Relaxed structures from a DFT study of HF adsorbed on W(110)

They can include metastable forms and reference structures, such as a clean host or a free molecule. Learned potentials proposed many of the starting structures, and made any amorphous part.

A slab (FHW64), relaxed in rev-vdW-DF2 with the first 32 atoms held:
66
Lattice="10.9878 0 0 -3.6626 10.3594 0 0 0 22.5" pbc="T T F"
W 0 0 6
W 2.747 0 6
W 5.494 0 6
W 8.241 0 6
W -0.916 2.59 6
W 1.831 2.59 6
W 4.578 2.59 6
W 7.325 2.59 6
W -1.831 5.18 6
W 0.916 5.18 6
W 3.663 5.18 6
W 6.41 5.18 6
W -2.747 7.769 6
W 0 7.769 6
W 2.747 7.769 6
W 5.494 7.769 6
W 0.916 1.295 8.243
W 3.663 1.295 8.243
W 6.41 1.295 8.243
W 9.156 1.295 8.243
W 0 3.885 8.243
W 2.747 3.885 8.243
W 5.494 3.885 8.243
W 8.241 3.885 8.243
W -0.916 6.475 8.243
W 1.831 6.475 8.243
W 4.578 6.475 8.243
W 7.325 6.475 8.243
W -1.831 9.064 8.243
W 0.916 9.064 8.243
W 3.663 9.064 8.243
W 6.41 9.064 8.243
W 0 0.001 10.489
W 2.747 -0.001 10.487
W 5.496 0.001 10.49
W 8.242 0.002 10.485
W -0.914 2.592 10.489
W 1.831 2.589 10.488
W 4.579 2.591 10.487
W 7.326 2.591 10.489
W 0.915 5.179 10.488
W 3.657 5.184 10.491
W 6.409 5.18 10.487
W 9.155 5.179 10.488
W -2.746 7.771 10.487
W 0.006 7.766 10.491
W 2.745 7.767 10.494
W 5.494 7.771 10.49
W 2.745 3.876 12.645
W -0.924 6.471 12.645
W 4.594 6.486 12.648
W 0.921 9.084 12.648
W 0.915 1.291 12.657
W 3.663 1.297 12.656
W 6.41 1.297 12.661
W 9.153 1.29 12.659
W -0.006 3.876 12.652
W 5.492 3.888 12.656
W 8.238 3.882 12.657
W 1.829 6.471 12.7
W 7.327 6.475 12.656
W -1.827 9.064 12.656
W 3.671 9.077 12.661
W 6.412 9.066 12.661
H 2.568 7.512 14.845
F 2.027 6.75 15.113

A slab (FHW64), relaxed in rev-vdW-DF2 with the first 32 atoms held:
66
Lattice="10.9878 0 0 -3.6626 10.3594 0 0 0 22.5" pbc="T T F"
W 0 0 6
W 2.747 0 6
W 5.494 0 6
W 8.241 0 6
W -0.916 2.59 6
W 1.831 2.59 6
W 4.578 2.59 6
W 7.325 2.59 6
W -1.831 5.18 6
W 0.916 5.18 6
W 3.663 5.18 6
W 6.41 5.18 6
W -2.747 7.769 6
W 0 7.769 6
W 2.747 7.769 6
W 5.494 7.769 6
W 0.916 1.295 8.243
W 3.663 1.295 8.243
W 6.41 1.295 8.243
W 9.156 1.295 8.243
W 0 3.885 8.243
W 2.747 3.885 8.243
W 5.494 3.885 8.243
W 8.241 3.885 8.243
W -0.916 6.475 8.243
W 1.831 6.475 8.243
W 4.578 6.475 8.243
W 7.325 6.475 8.243
W -1.831 9.064 8.243
W 0.916 9.064 8.243
W 3.663 9.064 8.243
W 6.41 9.064 8.243
W 5.497 0.003 10.483
W 8.242 0 10.486
W -0.916 2.589 10.486
W 1.831 2.591 10.489
W 4.577 2.589 10.49
W 7.325 2.59 10.489
W 0.916 5.18 10.488
W 3.662 5.18 10.491
W 6.41 5.181 10.49
W 9.155 5.175 10.483
W -2.746 7.772 10.493
W -0.005 7.773 10.491
W 2.747 7.769 10.488
W 5.493 7.769 10.489
W -3.658 10.356 10.492
W -0.918 10.357 10.494
W -0.915 6.46 12.642
W 0.929 9.069 12.642
W 0.917 1.305 12.65
W 3.669 1.302 12.654
W 6.41 1.294 12.654
W 9.157 1.294 12.656
W 0.001 3.885 12.657
W 2.746 3.888 12.658
W 5.495 3.884 12.661
W 8.242 3.885 12.654
W 1.828 6.477 12.665
W 4.575 6.474 12.658
W 7.321 6.467 12.654
W -1.842 9.071 12.703
W 3.663 9.063 12.657
W 6.4 9.06 12.65
H -0.801 8.331 14.95
F -1.567 8.875 15.167
